Relaxed structures from a DFT study of Co substituting for Si at the coincidence interface of Si-terminated CoSi2(111) with Si-terminated 3C-SiC(111)

They can include metastable forms and reference structures, such as a clean host or a free molecule. Learned potentials proposed many of the starting structures, and made any amorphous part.

A slab (C52Co37Si123, net moment 1 μB), relaxed in r2SCAN with the first 53 atoms held:
212
Lattice="11.2757 0 0 -5.6379 9.765 0 0 0 33.52" pbc="T T F"
Si 0.004 0 13.895
Si 6.061 1.487 14.012
Si 0.769 2.977 14.017
Si 3.901 3.776 14.012
Si 6.963 4.503 14.012
Si -1.332 5.278 14.03
Si 1.738 5.97 14.03
Si -3.438 7.615 14.017
Si -0.395 8.283 14.03
Si 2.681 8.939 14.017
Si 2.999 0.852 14.07
Si 9.044 2.168 14.07
Si 4.882 6.745 14.07
C 9.593 0.386 14.632
C 1.181 1.268 14.632
C -0.994 3.494 14.591
C 2.13 4.197 14.561
C -3.062 5.826 14.561
C 3.115 7.154 14.591
C 6.151 8.112 14.632
C -2.11 8.883 14.591
C 0.944 9.508 14.561
C 4.352 2.074 14.696
C 7.309 2.729 14.696
C 5.264 4.963 14.696
C 0.004 6.51 14.671
Si 5.642 3.255 16.244
Si 0.004 0 16.348
Si -1.45 3.329 16.417
Si 2.08 3.745 16.365
Si -3.429 6.095 16.365
Si 3.485 6.842 16.417
Si -2.024 9.36 16.417
Si 1.361 9.69 16.365
Si 0.004 6.51 16.596
Co 0.56 2.131 16.913
Co 3.724 2.077 16.869
Co 7.621 2.183 16.869
Co 5.58 5.505 16.869
Co -4.067 8.218 16.913
Co 3.518 9.182 16.913
Co -1.726 5.23 17.536
Co 1.977 5.653 17.536
Co -0.24 8.648 17.536
Si 2.005 0.775 17.835
Si 9.608 1.346 17.835
Si 5.312 7.645 17.835
Si 5.624 1.184 17.851
Si 0.259 4.25 17.872
Si 3.857 4.306 17.851
Si 7.444 4.276 17.851
Si -2.081 7.419 17.872
Si 1.834 7.861 17.872
Si 0 -0.001 6.504
Si 3.037 0.752 6.504
Si 6.074 1.502 6.512
Si 9.109 2.252 6.502
Si 0.878 3.01 6.503
Si 3.914 3.759 6.513
Si 6.946 4.51 6.514
Si -1.297 5.26 6.499
Si 1.74 6.007 6.501
Si 4.777 6.759 6.506
Si -3.461 7.508 6.505
Si -0.428 8.264 6.5
Si 2.599 9.009 6.505
C 9.538 0.496 7.092
C 1.301 1.254 7.092
C 4.338 2.002 7.103
C 7.377 2.755 7.103
C -0.861 3.506 7.087
C 2.179 4.26 7.102
C 5.214 5.01 7.108
C -3.026 5.757 7.105
C 0.007 6.51 7.09
C 3.041 7.258 7.092
C 6.081 8.012 7.093
C -2.161 8.764 7.091
C 0.868 9.514 7.103
Si 9.539 0.494 8.994
Si 1.3 1.259 8.994
Si 4.335 2.005 9.007
Si 7.377 2.75 9.007
Si -0.864 3.507 8.991
Si 2.174 4.265 9.006
Si 5.214 5.012 9.01
Si -3.023 5.756 9.007
Si 0.005 6.51 8.994
Si 3.04 7.259 8.994
Si 6.085 8.012 8.995
Si -2.161 8.765 8.994
Si 0.865 9.511 9.006
C 4.766 0.251 9.623
C 7.804 0.992 9.617
C -0.443 1.755 9.596
C 2.599 2.514 9.617
C 5.641 3.255 9.615
C 8.683 3.998 9.622
C 0.434 4.761 9.608
C 3.479 5.516 9.624
C 6.523 6.261 9.618
C -1.725 7.014 9.61
C 1.305 7.757 9.61
C 4.345 8.502 9.597
C -3.89 9.274 9.597
Si 4.756 0.255 11.525
Si 7.802 0.972 11.515
Si -0.453 1.754 11.487
Si 2.584 2.526 11.515
Si 5.642 3.255 11.508
Si 8.683 3.988 11.525
Si 0.426 4.761 11.507
Si 3.487 5.523 11.525
Si 6.54 6.268 11.515
Si -1.722 7.02 11.508
Si 1.308 7.75 11.508
Si 4.352 8.493 11.488
Si -3.887 9.284 11.487
C 0.004 0 12.041
C 3.019 0.794 12.146
C 6.059 1.5 12.123
C 9.085 2.214 12.146
C 0.829 3.007 12.113
C 3.913 3.772 12.123
C 6.954 4.494 12.123
C -1.302 5.266 12.13
C 1.734 6.001 12.131
C 4.822 6.758 12.146
C -3.442 7.547 12.114
C -0.42 8.264 12.131
C 2.625 8.977 12.113
Si 3.766 2.139 19.21
Si 0.177 2.132 19.314
Si 7.558 2.169 19.305
Si 5.63 5.439 19.308
Si -3.829 8.561 19.335
Si 3.722 8.827 19.309
Si -1.886 5.435 19.687
Si 1.94 5.352 19.675
Si 0.095 8.698 19.677
Co 1.997 0.989 20.121
Co 9.489 1.193 20.076
Co 7.491 4.344 20.128
Co -1.857 7.619 20.149
Co 1.966 7.567 20.149
Co 5.534 7.604 20.081
Co 5.659 1.14 20.164
Co 3.826 4.222 20.172
Co 0.004 4.288 20.169
Si 0.024 0.001 20.919
Si 7.61 0.052 20.937
Si 1.848 3.195 20.924
Si 7.463 6.525 20.937
Si 5.742 3.283 20.955
Si 9.373 3.274 20.999
Si 3.804 6.432 20.99
Si 0.032 6.49 21.003
Si -1.829 9.681 20.971
Co 3.793 2.124 21.639
Si 9.45 1.097 22.426
Si 5.646 7.585 22.432
Si 1.849 1.005 22.497
Si 5.755 1.032 22.524
Si 0.066 4.292 22.518
Si 7.498 4.3 22.505
Si 3.799 4.383 22.529
Si -1.849 7.622 22.517
Si 1.928 7.577 22.475
Co 2.006 3.162 23.223
Co -3.734 6.498 23.212
Co 1.971 9.736 23.218
Co 5.634 9.73 23.225
Co 3.805 0.099 23.256
Co 5.566 3.166 23.258
Co -1.858 3.26 23.256
Co 0.028 6.489 23.25
Co 3.794 6.512 23.263
Si 0.011 2.147 24.01
Si 7.571 2.146 24.023
Si 1.906 5.413 24.024
Si 5.676 5.419 24.02
Si -3.739 8.655 24.005
Si 0.062 8.653 24.019
Si -1.853 5.422 24.067
Si 3.799 8.652 24.083
Co 3.796 2.144 25.52
Si 1.836 3.28 25.502
Si 5.755 3.28 25.521
Si -3.728 6.494 25.533
Si 0.038 6.491 25.547
Si -1.838 9.645 25.516
Si -5.618 9.74 25.534
Si 1.935 9.738 25.532
Si -1.845 3.238 25.554
Si 3.792 6.505 25.555
Co 0.044 2.156 26.301
Co 7.546 2.153 26.316
Co 1.912 5.389 26.318
Co 5.68 5.394 26.311
Co -3.718 8.663 26.295
Co 0.037 8.664 26.313
Co -1.85 5.412 26.352
Co 3.796 8.665 26.377
Si 1.985 1.104 26.718
Si 5.606 1.104 26.733
Si 3.794 4.237 26.734
Si 9.436 1.079 26.995
Si 0.024 4.324 26.992
Si 7.562 4.322 26.994
Si -1.841 7.574 26.992
Si 1.911 7.564 27.004
Si 5.682 7.57 26.991

A slab (C52Co37Si123, net moment 1 μB), relaxed in r2SCAN with the first 53 atoms held:
212
Lattice="11.2757 0 0 -5.6379 9.765 0 0 0 33.52" pbc="T T F"
Si 0.004 0 13.895
Si 6.061 1.487 14.012
Si 0.769 2.977 14.017
Si 3.901 3.776 14.012
Si 6.963 4.503 14.012
Si -1.332 5.278 14.03
Si 1.738 5.97 14.03
Si -3.438 7.615 14.017
Si -0.395 8.283 14.03
Si 2.681 8.939 14.017
Si 2.999 0.852 14.07
Si 9.044 2.168 14.07
Si 4.882 6.745 14.07
C 9.593 0.386 14.632
C 1.181 1.268 14.632
C -0.994 3.494 14.591
C 2.13 4.197 14.561
C -3.062 5.826 14.561
C 3.115 7.154 14.591
C 6.151 8.112 14.632
C -2.11 8.883 14.591
C 0.944 9.508 14.561
C 4.352 2.074 14.696
C 7.309 2.729 14.696
C 5.264 4.963 14.696
C 0.004 6.51 14.671
Si 5.642 3.255 16.244
Si 0.004 0 16.348
Si -1.45 3.329 16.417
Si 2.08 3.745 16.365
Si -3.429 6.095 16.365
Si 3.485 6.842 16.417
Si -2.024 9.36 16.417
Si 1.361 9.69 16.365
Si 0.004 6.51 16.596
Co 0.56 2.131 16.913
Co 3.724 2.077 16.869
Co 7.621 2.183 16.869
Co 5.58 5.505 16.869
Co -4.067 8.218 16.913
Co 3.518 9.182 16.913
Co -1.726 5.23 17.536
Co 1.977 5.653 17.536
Co -0.24 8.648 17.536
Si 2.005 0.775 17.835
Si 9.608 1.346 17.835
Si 5.312 7.645 17.835
Si 5.624 1.184 17.851
Si 0.259 4.25 17.872
Si 3.857 4.306 17.851
Si 7.444 4.276 17.851
Si -2.081 7.419 17.872
Si 1.834 7.861 17.872
Si 0 -0.001 6.504
Si 3.037 0.752 6.504
Si 6.074 1.502 6.512
Si 9.109 2.252 6.503
Si 0.878 3.01 6.503
Si 3.914 3.759 6.513
Si 6.946 4.509 6.514
Si -1.298 5.26 6.5
Si 1.74 6.007 6.501
Si 4.777 6.758 6.506
Si -3.462 7.508 6.505
Si -0.429 8.264 6.5
Si 2.599 9.009 6.505
C 9.538 0.496 7.091
C 1.301 1.254 7.091
C 4.338 2.002 7.103
C 7.377 2.755 7.103
C -0.861 3.506 7.087
C 2.179 4.26 7.102
C 5.214 5.01 7.108
C -3.026 5.757 7.104
C 0.007 6.51 7.09
C 3.041 7.258 7.092
C 6.081 8.011 7.092
C -2.161 8.764 7.091
C 0.868 9.514 7.103
Si 9.538 0.494 8.994
Si 1.3 1.259 8.994
Si 4.335 2.005 9.007
Si 7.377 2.75 9.007
Si -0.864 3.506 8.991
Si 2.174 4.265 9.006
Si 5.214 5.011 9.01
Si -3.023 5.756 9.007
Si 0.005 6.51 8.994
Si 3.04 7.258 8.994
Si 6.084 8.012 8.995
Si -2.161 8.765 8.994
Si 0.865 9.511 9.006
C 4.766 0.251 9.623
C 7.804 0.992 9.617
C -0.443 1.754 9.595
C 2.599 2.514 9.616
C 5.641 3.255 9.615
C 8.682 3.998 9.622
C 0.434 4.76 9.608
C 3.479 5.516 9.624
C 6.522 6.261 9.618
C -1.725 7.013 9.61
C 1.305 7.757 9.61
C 4.345 8.502 9.596
C -3.891 9.274 9.596
Si 4.756 0.255 11.525
Si 7.801 0.972 11.515
Si -0.453 1.754 11.487
Si 2.584 2.526 11.515
Si 5.642 3.255 11.508
Si 8.683 3.988 11.525
Si 0.425 4.761 11.507
Si 3.487 5.522 11.525
Si 6.54 6.268 11.516
Si -1.722 7.02 11.508
Si 1.308 7.75 11.508
Si 4.352 8.493 11.488
Si -3.887 9.284 11.487
C 0.004 0 12.04
C 3.019 0.794 12.145
C 6.059 1.499 12.123
C 9.085 2.214 12.145
C 0.829 3.007 12.113
C 3.912 3.772 12.123
C 6.954 4.495 12.123
C -1.302 5.266 12.13
C 1.734 6.001 12.13
C 4.822 6.758 12.146
C -3.442 7.547 12.114
C -0.421 8.264 12.131
C 2.624 8.977 12.113
Si 0.162 2.142 19.315
Si 3.759 2.147 19.291
Si 7.553 2.191 19.29
Si 5.617 5.442 19.295
Si -3.857 8.558 19.309
Si 3.708 8.83 19.316
Si 1.906 5.368 19.684
Si -1.949 5.459 19.682
Si 0.055 8.749 19.68
Co 1.951 0.965 20.086
Co 5.684 1.185 20.144
Co 9.469 1.199 20.087
Co -0.034 4.311 20.126
Co 5.51 7.601 20.085
Co 3.808 4.271 20.166
Co 7.434 4.34 20.165
Co 1.931 7.602 20.156
Co -1.887 7.665 20.152
Si 0.004 0.002 20.903
Si 1.899 3.165 20.939
Si 7.431 6.547 20.945
Si 3.806 0.049 21.008
Si 7.597 0.074 20.953
Si 9.347 3.282 20.993
Si 0.003 6.516 20.98
Si 3.773 6.46 20.998
Si 5.643 3.278 21.103
Si 1.897 1.053 22.44
Si 5.662 1.097 22.405
Si 9.426 1.102 22.444
Si 0.005 4.336 22.447
Si 5.618 7.608 22.436
Si 3.766 4.333 22.507
Si 7.511 4.353 22.507
Si -1.881 7.614 22.478
Si 1.899 7.606 22.479
Co 0.009 0.001 23.189
Co 1.845 3.24 23.215
Co -3.757 6.548 23.226
Co 0.006 6.49 23.225
Co 3.804 0.023 23.299
Co 7.524 0.027 23.261
Co -1.845 3.274 23.255
Co 3.751 6.519 23.263
Co 5.644 3.235 23.437
Si 3.693 2.22 24.018
Si 7.6 2.227 24.027
Si 1.87 5.414 24.049
Si 5.646 5.46 23.995
Si 0.022 8.583 24.011
Si 0 2.156 24.053
Si -1.87 5.441 24.051
Si -3.752 8.695 24.052
Si 3.778 8.684 24.052
Co 5.662 1.013 24.735
Si -5.624 9.761 25.43
Si 1.882 3.238 25.544
Si 0.01 6.515 25.535
Si 7.511 6.481 25.54
Si -1.862 3.246 25.562
Si 3.78 6.477 25.555
Si -1.946 9.716 25.622
Si 1.979 9.719 25.612
Co 3.94 2.222 26.243
Co 5.649 5.135 26.224
Co 7.365 2.221 26.256
Co -1.848 5.432 26.34
Co 1.863 5.42 26.338
Co 0.019 8.708 26.29
Co 0.012 2.082 26.374
Co -3.861 8.68 26.389
Co 3.889 8.68 26.389
Si 2.056 1.191 26.997
Si 9.245 1.19 27
Si 0.008 4.305 26.994
Si 3.67 4.332 26.966
Si 7.624 4.338 26.97
Si 5.65 7.269 26.996
Si -1.868 7.589 26.986
Si 1.898 7.583 26.985
Si 5.652 1.028 27.146

A slab (C52Co37Si123, net moment 3.1 μB), relaxed in r2SCAN with the first 53 atoms held:
212
Lattice="11.2757 0 0 -5.6379 9.765 0 0 0 33.52" pbc="T T F"
Si 0.004 0 13.895
Si 6.061 1.487 14.012
Si 0.769 2.977 14.017
Si 3.901 3.776 14.012
Si 6.963 4.503 14.012
Si -1.332 5.278 14.03
Si 1.738 5.97 14.03
Si -3.438 7.615 14.017
Si -0.395 8.283 14.03
Si 2.681 8.939 14.017
Si 2.999 0.852 14.07
Si 9.044 2.168 14.07
Si 4.882 6.745 14.07
C 9.593 0.386 14.632
C 1.181 1.268 14.632
C -0.994 3.494 14.591
C 2.13 4.197 14.561
C -3.062 5.826 14.561
C 3.115 7.154 14.591
C 6.151 8.112 14.632
C -2.11 8.883 14.591
C 0.944 9.508 14.561
C 4.352 2.074 14.696
C 7.309 2.729 14.696
C 5.264 4.963 14.696
C 0.004 6.51 14.671
Si 5.642 3.255 16.244
Si 0.004 0 16.348
Si -1.45 3.329 16.417
Si 2.08 3.745 16.365
Si -3.429 6.095 16.365
Si 3.485 6.842 16.417
Si -2.024 9.36 16.417
Si 1.361 9.69 16.365
Si 0.004 6.51 16.596
Co 0.56 2.131 16.913
Co 3.724 2.077 16.869
Co 7.621 2.183 16.869
Co 5.58 5.505 16.869
Co -4.067 8.218 16.913
Co 3.518 9.182 16.913
Co -1.726 5.23 17.536
Co 1.977 5.653 17.536
Co -0.24 8.648 17.536
Si 2.005 0.775 17.835
Si 9.608 1.346 17.835
Si 5.312 7.645 17.835
Si 5.624 1.184 17.851
Si 0.259 4.25 17.872
Si 3.857 4.306 17.851
Si 7.444 4.276 17.851
Si -2.081 7.419 17.872
Si 1.834 7.861 17.872
Si 0 -0.001 6.504
Si 3.037 0.752 6.504
Si 6.074 1.502 6.512
Si 9.109 2.252 6.503
Si 0.878 3.01 6.504
Si 3.914 3.759 6.513
Si 6.946 4.509 6.514
Si -1.298 5.26 6.5
Si 1.74 6.007 6.501
Si 4.777 6.759 6.506
Si -3.462 7.508 6.505
Si -0.429 8.264 6.5
Si 2.599 9.009 6.505
C 9.538 0.496 7.092
C 1.301 1.254 7.091
C 4.338 2.002 7.103
C 7.377 2.755 7.103
C -0.861 3.506 7.087
C 2.179 4.26 7.102
C 5.214 5.01 7.108
C -3.026 5.757 7.104
C 0.006 6.51 7.09
C 3.041 7.257 7.092
C 6.081 8.011 7.093
C -2.161 8.764 7.091
C 0.868 9.514 7.103
Si 9.538 0.494 8.994
Si 1.3 1.259 8.994
Si 4.335 2.005 9.007
Si 7.377 2.75 9.007
Si -0.864 3.506 8.991
Si 2.174 4.265 9.006
Si 5.214 5.011 9.01
Si -3.023 5.756 9.007
Si 0.005 6.51 8.994
Si 3.04 7.258 8.994
Si 6.084 8.012 8.995
Si -2.161 8.765 8.994
Si 0.865 9.511 9.006
C 4.766 0.251 9.623
C 7.804 0.992 9.617
C -0.443 1.755 9.595
C 2.599 2.514 9.616
C 5.641 3.255 9.615
C 8.682 3.998 9.622
C 0.434 4.76 9.608
C 3.479 5.516 9.624
C 6.522 6.261 9.618
C -1.725 7.013 9.61
C 1.305 7.757 9.61
C 4.345 8.502 9.597
C -3.891 9.274 9.596
Si 4.756 0.255 11.525
Si 7.802 0.972 11.515
Si -0.453 1.753 11.487
Si 2.584 2.526 11.515
Si 5.642 3.255 11.507
Si 8.683 3.988 11.525
Si 0.426 4.761 11.507
Si 3.487 5.523 11.525
Si 6.54 6.268 11.516
Si -1.722 7.02 11.508
Si 1.308 7.75 11.508
Si 4.352 8.493 11.488
Si -3.887 9.284 11.487
C 0.004 0 12.04
C 3.019 0.794 12.146
C 6.059 1.5 12.123
C 9.085 2.214 12.145
C 0.829 3.007 12.113
C 3.913 3.772 12.123
C 6.954 4.494 12.123
C -1.302 5.266 12.13
C 1.734 6.001 12.13
C 4.822 6.758 12.146
C -3.442 7.547 12.114
C -0.421 8.264 12.131
C 2.625 8.977 12.113
Si 0.168 2.136 19.311
Si 3.752 2.134 19.304
Si 7.558 2.179 19.304
Si 5.616 5.452 19.303
Si -3.865 8.555 19.311
Si 3.709 8.837 19.312
Si 1.869 5.363 19.683
Si -1.924 5.466 19.683
Si 0.061 8.702 19.683
Co 1.938 0.955 20.096
Co 5.683 1.135 20.123
Co 9.486 1.196 20.096
Co 3.784 4.281 20.122
Co 7.457 4.35 20.122
Co 1.943 7.581 20.149
Co 5.503 7.613 20.096
Co -0.041 4.292 20.151
Co -1.895 7.656 20.151
Si 7.595 0.063 20.938
Si 1.9 3.159 20.937
Si 7.43 6.543 20.937
Si 0.005 0 20.968
Si 3.813 0.043 21
Si 5.641 3.256 20.958
Si 9.337 3.277 21
Si 3.773 6.447 20.998
Si 0.002 6.51 20.999
Si 1.897 1.056 22.447
Si 9.42 1.108 22.447
Si 5.613 7.598 22.447
Si 5.656 1.094 22.468
Si -0.002 4.33 22.485
Si 3.767 4.324 22.468
Si 7.509 4.345 22.468
Si -1.878 7.606 22.485
Si 1.897 7.592 22.485
Co 7.537 0.005 23.216
Co 1.883 3.239 23.215
Co 5.644 3.255 23.24
Co 0.005 6.509 23.244
Co 7.511 6.519 23.215
Co 0.006 -0.001 23.288
Co 3.789 0.007 23.26
Co 9.383 3.272 23.261
Co 3.758 6.485 23.26
Si -0.004 2.186 24.022
Si 3.764 2.171 24.038
Si 7.523 2.169 24.039
Si 5.644 5.425 24.038
Si -3.734 8.679 24.022
Si 3.754 8.663 24.022
Si -1.875 5.443 24.055
Si 1.869 5.414 24.054
Si 0.022 8.671 24.055
Si 1.884 3.268 25.537
Si 5.645 3.254 25.545
Si -3.739 6.504 25.536
Si 0.008 6.508 25.524
Si 1.874 9.756 25.537
Co 0.005 -0.001 25.603
Si -1.876 3.276 25.557
Si 3.747 6.495 25.556
Si -1.853 9.756 25.556
Co 0.007 2.143 26.294
Co 3.776 2.181 26.322
Co 7.508 2.173 26.323
Co -1.86 5.442 26.35
Co 1.865 5.427 26.35
Co 5.649 5.409 26.322
Co -3.776 8.694 26.294
Co 3.788 8.692 26.294
Co 0.014 8.659 26.351
Si 1.929 1.109 26.943
Si 9.36 1.11 26.945
Si 5.644 7.545 26.944
Si 5.644 1.069 26.981
Si -0.001 4.288 26.994
Si 3.753 4.347 26.98
Si 7.537 4.347 26.98
Si -1.917 7.626 26.994
Si 1.932 7.615 26.995

A slab (C52Co37Si123, net moment 12.7 μB), relaxed in r2SCAN with the first 53 atoms held:
212
Lattice="11.2757 0 0 -5.6379 9.765 0 0 0 33.52" pbc="T T F"
Si 0.004 0 13.895
Si 6.061 1.487 14.012
Si 0.769 2.977 14.017
Si 3.901 3.776 14.012
Si 6.963 4.503 14.012
Si -1.332 5.278 14.03
Si 1.738 5.97 14.03
Si -3.438 7.615 14.017
Si -0.395 8.283 14.03
Si 2.681 8.939 14.017
Si 2.999 0.852 14.07
Si 9.044 2.168 14.07
Si 4.882 6.745 14.07
C 9.593 0.386 14.632
C 1.181 1.268 14.632
C -0.994 3.494 14.591
C 2.13 4.197 14.561
C -3.062 5.826 14.561
C 3.115 7.154 14.591
C 6.151 8.112 14.632
C -2.11 8.883 14.591
C 0.944 9.508 14.561
C 4.352 2.074 14.696
C 7.309 2.729 14.696
C 5.264 4.963 14.696
C 0.004 6.51 14.671
Si 5.642 3.255 16.244
Si 0.004 0 16.348
Si -1.45 3.329 16.417
Si 2.08 3.745 16.365
Si -3.429 6.095 16.365
Si 3.485 6.842 16.417
Si -2.024 9.36 16.417
Si 1.361 9.69 16.365
Si 0.004 6.51 16.596
Co 0.56 2.131 16.913
Co 3.724 2.077 16.869
Co 7.621 2.183 16.869
Co 5.58 5.505 16.869
Co -4.067 8.218 16.913
Co 3.518 9.182 16.913
Co -1.726 5.23 17.536
Co 1.977 5.653 17.536
Co -0.24 8.648 17.536
Si 2.005 0.775 17.835
Si 9.608 1.346 17.835
Si 5.312 7.645 17.835
Si 5.624 1.184 17.851
Si 0.259 4.25 17.872
Si 3.857 4.306 17.851
Si 7.444 4.276 17.851
Si -2.081 7.419 17.872
Si 1.834 7.861 17.872
Si 0.004 0 6.501
Si 3.04 0.754 6.501
Si 6.074 1.503 6.509
Si 9.109 2.253 6.501
Si 0.873 3.01 6.5
Si 3.908 3.758 6.509
Si 6.944 4.505 6.509
Si -1.298 5.259 6.496
Si 1.738 6.008 6.496
Si 4.776 6.759 6.501
Si -3.462 7.508 6.5
Si -0.429 8.264 6.496
Si 2.601 9.013 6.5
C 9.542 0.498 7.093
C 1.304 1.256 7.093
C 4.339 2.004 7.106
C 7.377 2.753 7.106
C -0.865 3.507 7.091
C 2.173 4.26 7.102
C 5.21 5.009 7.106
C -3.029 5.757 7.102
C 0.004 6.51 7.09
C 3.039 7.26 7.091
C 6.079 8.012 7.093
C -2.162 8.764 7.091
C 0.868 9.514 7.102
Si 9.54 0.495 8.996
Si 1.302 1.26 8.996
Si 4.336 2.006 9.009
Si 7.377 2.749 9.009
Si -0.865 3.507 8.994
Si 2.172 4.265 9.006
Si 5.213 5.011 9.009
Si -3.025 5.756 9.006
Si 0.004 6.51 8.994
Si 3.039 7.259 8.994
Si 6.083 8.012 8.996
Si -2.162 8.765 8.994
Si 0.864 9.51 9.006
C 4.766 0.251 9.622
C 7.804 0.991 9.617
C -0.442 1.756 9.596
C 2.599 2.515 9.616
C 5.642 3.255 9.615
C 8.681 3.999 9.622
C 0.433 4.761 9.609
C 3.478 5.516 9.622
C 6.522 6.26 9.617
C -1.726 7.013 9.609
C 1.304 7.757 9.609
C 4.345 8.502 9.596
C -3.891 9.274 9.596
Si 4.756 0.255 11.525
Si 7.802 0.972 11.515
Si -0.453 1.754 11.487
Si 2.584 2.527 11.515
Si 5.642 3.255 11.508
Si 8.683 3.988 11.525
Si 0.425 4.761 11.507
Si 3.486 5.523 11.525
Si 6.539 6.268 11.515
Si -1.722 7.02 11.508
Si 1.308 7.75 11.507
Si 4.352 8.493 11.487
Si -3.887 9.284 11.487
C 0.004 0 12.04
C 3.018 0.794 12.145
C 6.059 1.5 12.123
C 9.085 2.214 12.145
C 0.829 3.008 12.112
C 3.913 3.772 12.122
C 6.954 4.494 12.123
C -1.302 5.266 12.13
C 1.734 6.001 12.13
C 4.822 6.758 12.145
C -3.442 7.547 12.113
C -0.421 8.263 12.13
C 2.625 8.977 12.113
Si 0.172 2.147 19.321
Si 3.766 2.143 19.299
Si 7.556 2.189 19.307
Si 5.625 5.447 19.299
Si -3.853 8.561 19.309
Si 3.719 8.826 19.32
Si 1.897 5.367 19.682
Si -1.905 5.466 19.681
Si 0.093 8.72 19.677
Co 1.96 0.965 20.093
Co 5.686 1.147 20.145
Co 9.484 1.198 20.074
Co 3.802 4.279 20.132
Co 7.471 4.365 20.136
Co 5.525 7.6 20.096
Co -1.865 7.671 20.108
Co -0.018 4.31 20.168
Co 1.955 7.58 20.169
Si 0.013 0.003 20.905
Si 7.609 0.072 20.927
Si 1.922 3.167 20.945
Si 7.45 6.549 20.938
Si 3.823 0.052 21.001
Si 5.653 3.267 20.987
Si 9.355 3.275 20.979
Si 3.79 6.441 21.005
Si 0.023 6.517 20.999
Si 1.914 1.069 22.446
Si 9.438 1.107 22.422
Si -1.868 7.61 22.375
Si 5.623 7.593 22.449
Si 5.663 1.114 22.487
Si 0.029 4.325 22.492
Si 3.785 4.323 22.472
Si 7.511 4.343 22.479
Si 1.929 7.584 22.495
Co 0.005 0.009 23.204
Co 7.574 0.016 23.202
Co -1.87 3.247 23.241
Co 1.907 3.24 23.233
Co -3.707 6.55 23.237
Co 5.651 3.265 23.281
Co -0.02 6.534 23.266
Co 3.78 6.479 23.278
Co -1.842 9.722 23.285
Si 0.013 2.167 24.017
Si 7.544 2.168 24.029
Si -1.865 5.352 23.963
Si -3.811 8.728 23.952
Si 0.112 8.722 23.953
Si 3.786 8.674 24.017
Si 3.779 2.158 24.065
Si 1.885 5.416 24.068
Si 5.671 5.435 24.07
Co -1.86 7.597 24.778
Si -5.595 9.753 25.532
Si 1.883 9.753 25.534
Si 3.78 0.077 25.594
Si -1.859 3.286 25.551
Si 1.908 3.258 25.552
Si 5.651 3.264 25.585
Si 0.089 6.468 25.575
Si 3.78 6.494 25.574
Si 7.473 6.476 25.564
Co -1.861 5.492 26.231
Co -0.027 8.647 26.215
Co -3.69 8.65 26.217
Co 0.008 2.159 26.293
Co 7.552 2.158 26.306
Co 3.781 8.698 26.293
Co 3.778 2.185 26.386
Co 1.905 5.414 26.399
Co 5.665 5.426 26.396
Si 1.851 1.09 26.937
Si 5.708 1.085 26.941
Si 9.423 1.083 26.935
Si 0.002 4.289 26.948
Si 1.934 7.631 26.941
Si 5.629 7.641 26.937
Si 7.564 4.293 26.95
Si 3.784 4.346 27.069
